Relaxed point defects in InGaSnO5 (P2/m)

Each is one defect in a periodic cell, named by the atoms that it adds and removes. Nearby atoms may have rearranged, and its site needn't be the most stable one. Unless it was free, the lattice is the bulk crystal's, which may come from another functional.

Ga in place of one O atom (Ga13In12O59Sn12, charge +2, atomic moments summing to 0.7 μB), loosely relaxed in r2SCAN:
96
Lattice="0 -9.6495 0 -10.9106 0 0.0083 1.8767 0 -11.695" pbc="T T T"
Sn -9.023 -0.004 -11.601
O -7.012 -6.472 -11.397
O -7.014 -3.183 -11.394
In -5.849 -4.827 -10.769
In -5.813 -8.026 -10.748
O -2.337 -8.043 -10.69
O -2.292 -4.827 -10.673
In -5.816 -1.628 -10.748
O -2.334 -1.611 -10.688
O -9.163 -8.015 -10.329
O -9.151 -4.828 -10.348
O -9.165 -1.639 -10.325
O -4.632 -6.435 -9.9
Ga -2.752 -6.428 -9.875
O -4.633 -3.218 -9.899
Ga -2.753 -3.225 -9.875
O -4.679 -0.003 -9.939
Ga -2.759 -0.003 -9.895
O -6.739 -8.065 -8.696
O -6.74 -4.828 -8.681
O -6.74 -1.59 -8.693
Ga -8.596 -8.028 -8.562
Ga -8.6 -4.827 -8.582
Ga -8.596 -1.626 -8.559
O -1.959 -6.444 -8.201
O -1.96 -3.211 -8.201
O -1.991 -0.002 -8.213
O -9.149 -6.432 -7.764
In -5.48 -6.428 -7.803
O -9.149 -3.223 -7.763
In -5.48 -3.226 -7.803
O -9.141 -0.001 -7.78
In -5.497 -0.002 -7.774
O -4.237 -8.05 -7.367
O -4.205 -4.827 -7.418
O -4.237 -1.604 -7.365
Sn -2.279 -8.041 -6.891
Sn -2.274 -4.826 -6.877
Sn -2.279 -1.613 -6.89
O -0.252 -8.053 -6.36
O -0.255 -4.826 -6.388
O -0.252 -1.601 -6.36
O -6.578 -6.425 -6.008
O -6.577 -3.23 -6.007
O -6.582 -0.003 -5.956
Sn 0.936 -0.002 -5.866
Sn 0.92 -6.429 -5.841
Sn 0.92 -3.225 -5.84
O -2.497 -6.442 -5.612
O -2.497 -3.21 -5.611
O -2.453 -0.001 -5.612
O -8.815 -8.047 -5.262
O -8.818 -4.827 -5.277
O -8.814 -1.607 -5.263
Sn -6.799 -8.011 -4.753
Sn -6.8 -1.644 -4.753
Sn -6.815 -4.827 -4.726
O -4.881 -4.827 -4.174
O -4.913 -8.069 -4.084
O -4.915 -1.584 -4.079
O 0.085 -6.427 -3.913
O 0.085 -3.227 -3.91
In -3.592 -6.432 -3.818
In -3.591 -3.221 -3.817
In -3.561 -0.002 -3.845
O 0.247 -0.002 -3.78
O -7.136 -6.438 -3.402
O -7.136 -3.216 -3.401
O -7.216 0 -3.344
Ga -0.504 -8.001 -3.118
Ga -0.455 -4.827 -3.085
Ga -0.501 -1.652 -3.111
O -2.322 -8.051 -2.992
O -2.309 -4.827 -2.975
O -2.321 -1.602 -2.991
Ga -8.957 -9.635 -2.094
Ga -6.257 -6.432 -1.758
Ga -6.257 -3.225 -1.757
Ga -6.118 -0.007 -1.758
O -4.382 -6.446 -1.701
O -4.381 -3.208 -1.7
O -4.303 -0.002 -1.696
O -10.657 -8.045 -1.398
O -10.671 -4.827 -1.36
O -10.662 -1.613 -1.389
O -6.72 -8.075 -0.976
O -6.716 -1.584 -0.972
O -6.686 -4.828 -0.943
In -3.159 -4.827 -0.867
In -3.133 -8.033 -0.846
In -3.132 -1.621 -0.845
O -1.912 -6.435 -0.35
O -1.914 -3.22 -0.349
O -1.925 -0.001 -0.293
Sn -10.865 -6.418 -0.011
Sn -10.867 -3.238 -0.009

Ga in place of one O atom (Ga13In12O59Sn12, charge +4, atomic moments summing to 0.6 μB), loosely relaxed in r2SCAN:
96
Lattice="0 -9.6495 0 -10.9106 0 0.0083 1.8767 0 -11.695" pbc="T T T"
Sn 1.649 -6.41 -11.594
Sn 1.648 -3.239 -11.594
O -0.217 0 -11.597
O -7.101 0 -11.291
O -7.336 -6.495 -11.143
O -7.336 -3.155 -11.146
In -5.934 -7.998 -10.831
In -6.068 -4.824 -10.817
O -2.494 -4.821 -10.758
In -5.935 -1.652 -10.829
O -2.572 -8.115 -10.685
O -2.577 -1.522 -10.677
O 1.486 -4.824 -10.239
O 1.42 -8.236 -10.127
O 1.419 -1.415 -10.127
O -4.77 -6.415 -9.999
O -4.77 -3.235 -9.999
Ga -2.866 -6.431 -9.929
Ga -2.867 -3.211 -9.926
Ga -3.056 -9.638 -9.662
Ga 0.079 -0.001 -9.641
O -6.688 -8.11 -8.671
O -6.783 -4.824 -8.683
O -6.691 -1.541 -8.672
Ga -8.526 -8.022 -8.478
Ga -8.635 -4.825 -8.547
Ga -8.528 -1.629 -8.477
O -1.423 -0.001 -8.531
O -1.876 -6.417 -8.328
O -1.876 -3.233 -8.327
O -3.91 -8.267 -8.08
O -3.924 -1.405 -8.055
In -5.463 -6.425 -7.91
In -5.458 -3.224 -7.906
O -9.315 -0.001 -7.829
O -9.124 -6.443 -7.725
O -9.126 -3.208 -7.724
In -5.474 -0.003 -7.7
O -4.142 -4.829 -7.622
Sn -2.154 -7.992 -7.003
Sn -2.218 -4.826 -6.98
Sn -2.157 -1.66 -7
O -0.229 -4.826 -6.351
O -0.217 -8.037 -6.349
O -0.218 -1.613 -6.348
O -6.511 -6.47 -6.107
O -6.512 -3.182 -6.106
O -6.65 -0.001 -6.06
O -2.517 0 -5.88
Sn -9.955 -6.424 -5.778
Sn -9.957 -3.227 -5.778
O -2.545 -6.45 -5.748
O -2.541 -3.203 -5.744
Sn -9.977 -0.001 -5.741
O -8.789 -8.047 -5.264
O -8.763 -4.825 -5.277
O -8.79 -1.604 -5.264
Sn -6.764 -8.032 -4.767
Sn -6.732 -4.825 -4.846
Sn -6.764 -1.618 -4.767
O -4.772 -8.065 -4.461
O -4.773 -1.585 -4.46
O -4.8 -4.824 -4.349
In -3.579 -6.44 -3.88
O 0.08 -6.426 -3.858
In -3.578 -3.21 -3.878
O 0.079 -3.224 -3.857
In -3.535 0 -3.925
O 0.06 0 -3.838
O -7.054 -6.422 -3.502
O -7.055 -3.227 -3.501
O -7.048 0 -3.47
Ga -0.503 -8.019 -3.08
Ga -0.503 -1.631 -3.079
O -2.354 -8.066 -2.954
O -2.347 -4.825 -2.975
Ga -0.484 -4.825 -3.045
O -2.355 -1.582 -2.953
Ga -6.357 -6.407 -1.788
O -4.486 -6.438 -1.789
Ga -6.358 -3.243 -1.788
O -4.487 -3.21 -1.787
Ga -6.342 0 -1.77
O -4.45 0 -1.783
O 0.025 -8.016 -1.276
O 0.026 -1.633 -1.276
O -0.001 -4.825 -1.247
O -6.825 -8.032 -1.004
O -6.919 -4.825 -0.998
O -6.824 -1.617 -1.003
In -3.362 -8.055 -0.86
In -3.287 -4.824 -0.908
In -3.365 -1.592 -0.856
O -2.176 -6.482 -0.191
O -2.177 -3.166 -0.194
Sn -10.891 0 -0.086

Sn in place of one O atom (Ga12In12O59Sn13, charge +2), loosely relaxed in r2SCAN:
96
Lattice="0 -9.6495 0 -10.9106 0 0.0083 1.8767 0 -11.695" pbc="T T T"
Sn -9.009 -6.418 -11.678
Sn -9.009 -3.241 -11.68
O -7.03 -6.477 -11.401
O -7.03 -3.18 -11.403
Sn -8.973 -0.004 -11.435
In -5.863 -4.827 -10.78
In -5.867 -8.052 -10.737
O -2.35 -8.047 -10.709
O -2.325 -4.826 -10.687
In -5.875 -1.599 -10.738
O -2.347 -1.608 -10.708
O -9.252 -7.949 -10.256
O -9.161 -4.828 -10.321
O -9.254 -1.71 -10.257
O -4.65 -6.45 -9.924
Ga -2.77 -6.433 -9.889
O -4.652 -3.201 -9.924
Ga -2.774 -3.22 -9.889
O -4.675 -0.002 -9.936
Ga -2.761 -0.003 -9.901
O -6.744 -8.058 -8.683
O -6.734 -4.827 -8.69
O -6.746 -1.597 -8.682
Ga -8.594 -4.828 -8.557
Ga -8.599 -8.014 -8.526
Ga -8.6 -1.64 -8.527
O -1.95 -6.444 -8.226
O -1.952 -3.209 -8.226
O -1.978 -0.003 -8.227
In -5.469 -6.424 -7.816
In -5.47 -3.229 -7.816
O -9.135 -0.002 -7.765
In -5.476 -0.002 -7.793
O -9.122 -6.421 -7.711
O -9.122 -3.234 -7.712
O -4.184 -4.826 -7.452
O -4.223 -8.045 -7.38
O -4.224 -1.608 -7.377
Sn -2.263 -8.036 -6.906
Sn -2.252 -4.826 -6.899
Sn -2.263 -1.617 -6.905
O -0.233 -8.043 -6.368
O -0.237 -4.827 -6.38
O -0.233 -1.611 -6.368
O -6.581 -6.414 -6.025
O -6.579 -3.241 -6.025
O -6.6 -0.002 -6.013
Sn 0.93 -0.003 -5.861
Sn 0.93 -6.43 -5.806
Sn 0.93 -3.224 -5.806
O -2.478 -6.436 -5.628
O -2.477 -3.216 -5.627
O -2.422 -0.001 -5.631
O -8.815 -8.064 -5.195
O -8.819 -4.827 -5.217
O -8.814 -1.59 -5.196
Sn -6.757 -8.016 -4.789
Sn -6.756 -1.638 -4.789
Sn -6.808 -4.827 -4.723
O -4.853 -8.056 -4.177
O -4.876 -4.827 -4.18
O -4.853 -1.597 -4.176
O 0.073 -6.426 -3.892
O 0.074 -3.232 -3.891
In -3.541 -0.002 -3.869
In -3.581 -6.427 -3.831
In -3.581 -3.227 -3.831
O 0.133 -0.003 -3.818
O -7.111 -6.459 -3.417
O -7.111 -3.195 -3.417
O -7.009 -0.002 -3.407
Ga -0.532 -7.993 -3.1
Ga -0.463 -4.829 -3.056
Ga -0.533 -1.664 -3.101
O -2.339 -8.043 -2.977
O -2.32 -4.827 -2.973
O -2.34 -1.61 -2.978
Sn -8.959 -0.002 -2.099
Ga -6.272 -6.441 -1.758
Ga -6.273 -3.213 -1.758
Ga -6.049 -0.003 -1.758
O -4.401 -6.472 -1.698
O -4.402 -3.184 -1.697
O -4.257 -0.003 -1.698
O -10.677 -8.042 -1.384
O -10.673 -1.615 -1.386
O -10.673 -4.83 -1.337
O -6.792 -8.108 -1.011
O -6.708 -4.827 -0.96
O -6.794 -1.546 -1.012
In -3.201 -4.828 -0.879
In -3.095 -8.041 -0.831
In -3.096 -1.615 -0.831
O -1.924 -6.413 -0.362
O -1.922 -3.242 -0.373
O -1.873 -0.004 -0.256

Sn in place of one O atom (Ga12In12O59Sn13, charge +4), loosely relaxed in r2SCAN:
96
Lattice="0 -9.6495 0 -10.9106 0 0.0083 1.8767 0 -11.695" pbc="T T T"
Sn 1.683 -6.424 -11.598
Sn 1.679 -3.226 -11.597
O -7.055 -0.001 -11.365
O -7.264 -6.42 -11.228
O -7.27 -3.225 -11.218
In -5.993 -7.967 -10.836
In -5.948 -4.824 -10.782
O -2.415 -4.828 -10.768
In -5.991 -1.681 -10.836
O -2.201 -8.208 -10.568
O -2.201 -1.45 -10.569
O 1.521 -4.825 -10.251
O 1.473 -8.163 -10.24
O 1.448 -1.474 -10.231
Ga -0.768 -0.027 -10.054
O -4.646 -6.494 -10.012
O -4.646 -3.159 -10.012
Ga -2.739 -6.439 -9.938
Ga -2.741 -3.219 -9.936
Sn -3.567 0 -9.71
O -6.734 -8.09 -8.708
O -6.726 -4.826 -8.695
O -6.737 -1.56 -8.708
Ga -8.599 -4.824 -8.56
Ga -8.614 -8.043 -8.537
Ga -8.616 -1.604 -8.536
O -1.67 -0.007 -8.411
O -1.877 -6.442 -8.298
O -1.877 -3.211 -8.298
O -4.051 -8.225 -7.868
In -5.438 -6.449 -7.876
In -5.44 -3.202 -7.876
O -4.052 -1.426 -7.867
O -9.146 -9.648 -7.717
O -9.115 -6.439 -7.741
O -9.115 -3.209 -7.741
O -4.138 -4.825 -7.621
In -5.664 0 -7.636
Sn -2.173 -8.011 -6.966
Sn -2.221 -4.827 -6.97
Sn -2.173 -1.641 -6.965
O -0.213 -8.048 -6.373
O -0.24 -4.825 -6.362
O -0.212 -1.602 -6.374
O -6.525 -6.479 -6.081
O -6.524 -3.171 -6.08
O -6.714 0 -5.955
Sn -9.965 -6.426 -5.8
Sn -9.965 -3.224 -5.8
Sn -9.943 0 -5.757
O -2.517 -0.001 -5.819
O -2.547 -6.446 -5.742
O -2.544 -3.206 -5.742
O -8.775 -4.825 -5.293
O -8.816 -8.023 -5.198
O -8.816 -1.627 -5.198
Sn -6.757 -4.826 -4.841
Sn -6.802 -8.018 -4.707
Sn -6.802 -1.632 -4.707
O -4.811 -8.06 -4.402
O -4.82 -4.826 -4.367
O -4.811 -1.59 -4.399
In -3.59 -6.431 -3.908
O 0.077 -6.422 -3.872
In -3.59 -3.221 -3.91
O 0.077 -3.227 -3.871
In -3.553 0 -3.942
O 0.071 0 -3.857
O -7.075 -6.404 -3.459
O -7.076 -3.245 -3.459
O -7.085 0 -3.403
Ga -0.459 -8.025 -3.08
Ga -0.479 -4.825 -3.06
Ga -0.458 -1.624 -3.078
O -2.332 -8.058 -3.005
O -2.347 -4.825 -3.006
O -2.331 -1.592 -3.006
Ga -6.336 -6.406 -1.77
O -4.465 -6.421 -1.802
Ga -6.335 -3.244 -1.772
O -4.465 -3.233 -1.805
O -4.431 0 -1.781
Ga -6.322 0 -1.742
O 0.044 -8.035 -1.278
O -0.032 -4.824 -1.255
O 0.045 -1.614 -1.274
In -3.296 -8.02 -1.005
O -6.841 -4.824 -0.962
In -3.297 -1.632 -1.012
O -6.708 -8.029 -0.923
In -3.22 -4.826 -0.939
O -6.704 -1.621 -0.921
O -2.159 -6.485 -0.201
O -2.162 -3.165 -0.201
O -2.079 -0.001 -0.117
Sn -10.893 -9.647 -0.006

Sn in place of one O atom (Ga12In12O59Sn13, charge +6), loosely relaxed in r2SCAN:
96
Lattice="0 -9.6495 0 -10.9106 0 0.0083 1.8767 0 -11.695" pbc="T T T"
Sn 1.638 -3.293 -11.663
Sn 1.629 -6.398 -11.643
O -7.129 -0.003 -11.195
In -5.822 -8.035 -10.792
In -5.825 -1.623 -10.789
O -7.499 -6.624 -10.674
O -2.342 -4.826 -10.667
O -7.522 -3.017 -10.664
In -5.854 -4.834 -10.635
O -2.071 -8.25 -10.447
O -2.078 -1.406 -10.447
O 1.459 -4.836 -10.271
O 1.298 -8.279 -10.143
O 1.299 -1.305 -10.112
O -4.746 -0.003 -10.053
Sn -0.364 -9.631 -9.952
O -4.564 -6.478 -10
O -4.57 -3.182 -10.002
Ga -2.645 -6.459 -9.836
Ga -2.646 -3.194 -9.836
Ga -3.09 -0.011 -9.393
Ga -8.267 -7.568 -9.016
Ga -8.277 -2.067 -9.013
O -6.648 -4.827 -8.661
O -6.584 -8.07 -8.624
Ga -8.548 -4.822 -8.592
O -6.583 -1.588 -8.622
O -1.454 0 -8.261
O -1.731 -6.452 -8.222
O -1.732 -3.205 -8.221
O -3.833 -8.234 -7.866
O -3.828 -1.421 -7.873
In -5.271 -6.467 -7.822
O -9.05 -6.425 -7.814
O -9.055 -3.222 -7.818
In -5.276 -3.193 -7.824
In -5.468 -0.004 -7.744
O -3.99 -4.828 -7.631
Sn -2.057 -7.999 -6.853
Sn -2.085 -4.828 -6.922
Sn -2.056 -1.658 -6.853
O -0.05 -8.108 -6.371
O -0.102 -4.828 -6.361
O -0.052 -1.549 -6.367
O -6.448 -6.47 -6.106
O -6.449 -3.187 -6.106
O -6.582 -0.003 -6.052
Sn -9.838 -6.442 -5.826
Sn -9.838 -3.215 -5.825
O -2.393 -6.425 -5.652
O -2.392 -3.231 -5.651
O -2.338 -0.004 -5.703
Sn -9.935 -0.003 -5.452
O -8.674 -4.828 -5.323
O -8.716 -8.055 -5.196
O -8.716 -1.601 -5.195
Sn -6.663 -4.828 -4.857
Sn -6.679 -8.035 -4.777
Sn -6.679 -1.62 -4.778
O -4.697 -8.054 -4.46
O -4.696 -1.602 -4.464
O -4.72 -4.827 -4.41
In -3.539 -6.424 -3.863
O 0.139 -6.436 -3.884
In -3.54 -3.23 -3.861
O 0.141 -3.226 -3.88
In -3.509 -0.004 -3.899
O 0.084 -0.005 -3.653
O -7.005 -6.411 -3.513
O -7.001 -3.244 -3.512
O -6.998 -0.003 -3.48
Ga -0.432 -4.832 -3.1
Ga -0.488 -7.962 -3.028
Ga -0.487 -1.697 -3.031
O -2.334 -8.043 -2.925
O -2.295 -4.826 -2.921
O -2.333 -1.611 -2.921
Ga -6.41 -6.395 -1.782
O -4.534 -6.411 -1.754
Ga -6.409 -3.259 -1.779
Ga -6.383 -0.005 -1.764
O -4.531 -3.241 -1.75
O -4.489 -0.005 -1.747
O 0.158 -7.962 -1.26
O 0.13 -4.845 -1.272
O 0.156 -1.709 -1.259
O -6.847 -8.022 -1.002
In -3.39 -8.03 -0.95
O -6.855 -1.635 -1.002
O -7.031 -4.827 -0.932
In -3.301 -4.827 -0.897
In -3.383 -1.624 -0.941
O -2.001 -0.001 -0.272
O -2.18 -6.494 -0.244
O -2.172 -3.163 -0.234
Sn -10.826 -0.012 -0.142

Sn in place of one O atom (Ga12In12O59Sn13, charge -2), loosely relaxed in r2SCAN:
96
Lattice="0 -9.6495 0 -10.9106 0 0.0083 1.8767 0 -11.695" pbc="T T T"
O -6.848 -0.002 -11.671
O -6.871 -6.388 -11.605
O -6.871 -3.271 -11.61
In -5.867 -8.029 -10.802
In -5.765 -4.829 -10.791
In -5.874 -1.628 -10.804
O -2.247 -8.056 -10.663
O -2.249 -1.6 -10.663
O -8.828 -8 -10.577
O -2.235 -4.827 -10.64
O -8.816 -1.655 -10.578
O -9.035 -4.827 -10.457
O -4.599 -6.452 -9.91
Ga -2.741 -6.446 -9.883
O -4.603 -3.203 -9.91
Ga -2.744 -3.209 -9.882
O -4.662 -0.004 -9.906
Ga -2.809 -0.003 -9.902
O -6.696 -8.002 -8.726
Ga -8.578 -4.832 -8.665
O -6.707 -4.831 -8.743
O -6.695 -1.656 -8.724
Sn 0.359 -9.638 -8.637
Ga -8.597 -8.064 -8.645
Ga -8.594 -1.602 -8.648
O -2.014 -6.455 -8.182
O -2.016 -3.2 -8.182
O -2.23 -0.002 -8.132
O -9.094 -6.365 -7.795
In -5.519 -6.428 -7.799
O -9.092 -3.296 -7.796
In -5.52 -3.23 -7.798
In -5.539 -0.002 -7.808
O -4.242 -4.828 -7.437
O -4.311 -8.039 -7.296
O -4.312 -1.615 -7.295
Sn -2.307 -4.827 -6.884
Sn -2.373 -8.015 -6.797
Sn -2.374 -1.64 -6.797
O -0.285 -4.827 -6.415
O -0.447 -7.873 -6.153
O -0.445 -1.782 -6.159
O -6.564 -6.419 -5.959
O -6.563 -3.237 -5.958
O -6.647 -0.003 -5.985
Sn 0.93 -6.42 -5.895
Sn 0.93 -3.235 -5.897
Sn 0.916 -0.001 -5.904
O -2.651 -6.372 -5.602
O -2.649 -3.282 -5.6
O -2.556 -0.003 -5.567
O -8.828 -4.827 -5.256
O -8.839 -7.968 -5.172
O -8.839 -1.687 -5.176
Sn -6.842 -8.035 -4.703
Sn -6.833 -4.827 -4.686
Sn -6.843 -1.62 -4.703
O -4.909 -8.046 -4.117
O -4.919 -4.827 -4.064
O -4.91 -1.608 -4.116
O 0.086 -0.004 -3.973
O 0.084 -6.391 -3.942
O 0.082 -3.262 -3.944
In -3.604 -6.431 -3.769
In -3.606 -3.223 -3.769
In -3.6 -0.003 -3.771
O -7.122 -6.43 -3.351
O -7.122 -3.224 -3.351
O -7.116 -0.002 -3.365
Ga -0.44 -8.03 -3.245
Ga -0.47 -4.826 -3.16
Ga -0.441 -1.624 -3.241
O -2.292 -8.039 -3.005
O -2.31 -4.826 -2.96
O -2.293 -1.615 -3.003
Ga -6.195 -6.44 -1.739
O -4.306 -6.447 -1.672
Ga -6.197 -3.216 -1.738
O -4.307 -3.208 -1.67
Ga -6.219 -0.003 -1.73
O -4.311 -0.003 -1.674
O -10.656 -8.034 -1.523
O -10.655 -4.827 -1.458
O -10.656 -1.622 -1.522
O -6.55 -8.041 -0.912
In -3.056 -8.047 -0.855
O -6.507 -4.828 -0.914
O -6.552 -1.614 -0.911
In -3.057 -1.607 -0.854
In -3.078 -4.827 -0.835
O -1.85 -6.436 -0.313
O -1.849 -3.217 -0.309
O -1.82 -0.003 -0.319
Sn -10.713 -0.002 -0.19
Sn -10.745 -6.425 -0.149
Sn -10.745 -3.231 -0.148

Sn in place of one O atom (Ga12In12O59Sn13, charge +3, atomic moments summing to 0.7 μB), loosely relaxed in r2SCAN:
96
Lattice="0 -9.6495 0 -10.9106 0 0.0083 1.8767 0 -11.695" pbc="T T T"
Sn -8.994 -6.415 -11.683
Sn -8.992 -3.239 -11.685
Sn 1.694 -0.002 -11.502
O -7.013 -6.508 -11.417
O -7.012 -3.148 -11.417
In -5.883 -4.828 -10.779
In -5.751 -7.994 -10.719
O -2.402 -8.03 -10.714
O -2.273 -4.827 -10.684
In -5.753 -1.66 -10.72
O -2.4 -1.626 -10.713
O -9.179 -8.004 -10.29
O -9.124 -4.826 -10.332
O -9.179 -1.65 -10.291
O -4.676 -0.003 -9.961
O -4.624 -6.4 -9.901
Ga -2.742 -6.415 -9.869
O -4.625 -3.253 -9.901
Ga -2.744 -3.24 -9.868
Ga -2.737 -0.003 -9.907
O -6.718 -8.064 -8.711
O -6.728 -4.828 -8.69
O -6.719 -1.592 -8.71
Ga -8.585 -4.829 -8.552
Ga -8.568 -8.025 -8.528
Ga -8.569 -1.632 -8.529
O -1.93 -6.438 -8.21
O -1.931 -3.217 -8.209
O -1.958 -0.003 -8.234
In -5.457 -6.42 -7.801
In -5.457 -3.235 -7.801
O -9.119 -0.003 -7.772
In -5.47 -0.003 -7.785
O -9.127 -6.433 -7.739
O -9.128 -3.224 -7.739
O -4.208 -8.048 -7.405
O -4.18 -4.827 -7.41
O -4.209 -1.607 -7.403
Sn -2.253 -8.038 -6.908
Sn -2.247 -4.827 -6.876
Sn -2.254 -1.615 -6.908
O -0.234 -8.051 -6.351
O -0.236 -4.827 -6.365
O -0.234 -1.604 -6.351
O -6.581 -6.42 -6.029
O -6.58 -3.236 -6.029
O -6.58 -0.003 -5.996
Sn -9.965 -0.003 -5.858
Sn 0.933 -6.433 -5.817
Sn 0.932 -3.222 -5.817
O -2.473 -6.448 -5.616
O -2.472 -3.205 -5.616
O -2.427 -0.002 -5.633
O -8.814 -4.828 -5.251
O -8.809 -8.058 -5.227
O -8.808 -1.597 -5.229
Sn -6.775 -8.011 -4.785
Sn -6.775 -1.645 -4.786
Sn -6.811 -4.828 -4.735
O -4.879 -4.827 -4.189
O -4.89 -8.063 -4.123
O -4.891 -1.591 -4.121
O 0.1 -6.433 -3.875
O 0.1 -3.221 -3.874
In -3.555 -0.002 -3.884
In -3.591 -6.427 -3.838
In -3.59 -3.227 -3.837
O 0.211 -0.002 -3.771
O -7.129 -6.449 -3.421
O -7.128 -3.206 -3.421
O -7.123 -0.002 -3.395
Ga -0.541 -7.995 -3.118
Ga -0.455 -4.827 -3.066
Ga -0.539 -1.657 -3.116
O -2.345 -8.053 -2.978
O -2.311 -4.827 -2.972
O -2.344 -1.599 -2.978
Sn -8.968 -9.642 -2.005
Ga -6.28 -6.427 -1.77
Ga -6.279 -3.229 -1.77
Ga -6.074 -0.005 -1.799
O -4.408 -6.44 -1.71
O -4.407 -3.215 -1.709
O -4.288 -0.003 -1.728
O 0.194 -8.113 -1.367
O 0.198 -1.537 -1.366
O -10.664 -4.828 -1.339
O -6.788 -8.102 -1.023
O -6.723 -4.828 -0.954
O -6.787 -1.555 -1.022
In -3.182 -8.011 -0.858
In -3.158 -4.828 -0.876
In -3.182 -1.643 -0.858
O -1.909 -6.445 -0.36
O -1.907 -3.209 -0.368
O -2.088 -0.002 -0.154

Sn in place of one O atom (Ga12In12O59Sn13, charge +5, atomic moments summing to 0.7 μB), loosely relaxed in r2SCAN:
96
Lattice="0 -9.6495 0 -10.9106 0 0.0083 1.8767 0 -11.695" pbc="T T T"
Sn 1.636 -6.4 -11.602
Sn 1.636 -3.249 -11.601
O -0.213 0 -11.601
O -7.087 0 -11.29
O -7.354 -6.462 -11.134
O -7.351 -3.189 -11.144
In -5.992 -7.962 -10.846
In -6.046 -4.825 -10.802
O -2.491 -4.825 -10.784
In -5.992 -1.689 -10.845
O -2.496 -8.053 -10.716
O -2.493 -1.598 -10.714
O 1.467 -4.824 -10.238
O 1.434 -8.239 -10.135
O 1.434 -1.413 -10.135
O -4.76 -6.443 -9.989
O -4.759 -3.208 -9.988
Ga -2.851 -6.399 -9.927
Ga -2.851 -3.251 -9.927
Sn -3.195 -0.001 -9.698
Ga 0.095 0 -9.646
O -6.678 -8.124 -8.68
O -6.779 -4.824 -8.687
O -6.681 -1.528 -8.68
Ga -8.639 -4.825 -8.556
Ga -8.524 -8.021 -8.479
Ga -8.526 -1.63 -8.475
O -1.421 0 -8.541
O -1.884 -6.426 -8.322
O -1.885 -3.225 -8.321
O -3.933 -8.268 -8.026
O -3.935 -1.385 -8.022
In -5.471 -6.421 -7.894
In -5.47 -3.23 -7.893
O -9.314 0 -7.835
O -9.112 -6.444 -7.724
O -4.131 -4.827 -7.651
O -9.113 -3.208 -7.723
In -5.521 -0.002 -7.622
Sn -2.136 -7.982 -6.976
Sn -2.215 -4.826 -6.974
Sn -2.137 -1.669 -6.973
O -0.203 -8.04 -6.355
O -0.227 -4.826 -6.36
O -0.204 -1.612 -6.354
O -6.525 -6.476 -6.1
O -6.524 -3.176 -6.099
O -6.717 -0.001 -6.027
O -2.51 0 -5.884
Sn -9.952 -6.42 -5.778
Sn -9.953 -3.232 -5.777
O -2.544 -6.444 -5.742
O -2.543 -3.208 -5.741
Sn -9.963 -0.001 -5.734
O -8.764 -4.826 -5.269
O -8.797 -8.04 -5.242
O -8.797 -1.611 -5.242
Sn -6.742 -4.826 -4.84
Sn -6.779 -8.026 -4.739
Sn -6.778 -1.625 -4.739
O -4.776 -8.072 -4.495
O -4.776 -1.579 -4.494
O -4.805 -4.825 -4.378
In -3.593 -6.44 -3.89
O 0.076 -6.426 -3.863
In -3.594 -3.211 -3.889
O 0.075 -3.225 -3.863
In -3.542 0 -3.935
O 0.065 -0.001 -3.839
O -7.056 -6.418 -3.482
O -7.056 -3.232 -3.482
O -7.046 0 -3.444
Ga -0.489 -8.019 -3.083
Ga -0.489 -4.825 -3.054
Ga -0.49 -1.631 -3.083
O -2.348 -8.07 -2.971
O -2.354 -4.826 -2.991
O -2.349 -1.579 -2.971
Ga -6.349 -6.408 -1.775
O -4.482 -6.444 -1.808
Ga -6.35 -3.243 -1.775
O -4.483 -3.208 -1.807
Ga -6.336 -0.001 -1.753
O -4.446 -0.001 -1.777
O 0.031 -8.015 -1.273
O -0.007 -4.826 -1.255
O 0.031 -1.635 -1.273
O -6.806 -8.035 -0.966
O -6.899 -4.826 -0.974
O -6.806 -1.615 -0.965
In -3.314 -8.052 -0.916
In -3.284 -4.826 -0.939
In -3.315 -1.599 -0.915
O -2.18 -6.475 -0.202
O -2.179 -3.177 -0.208
Sn -10.889 0 -0.09
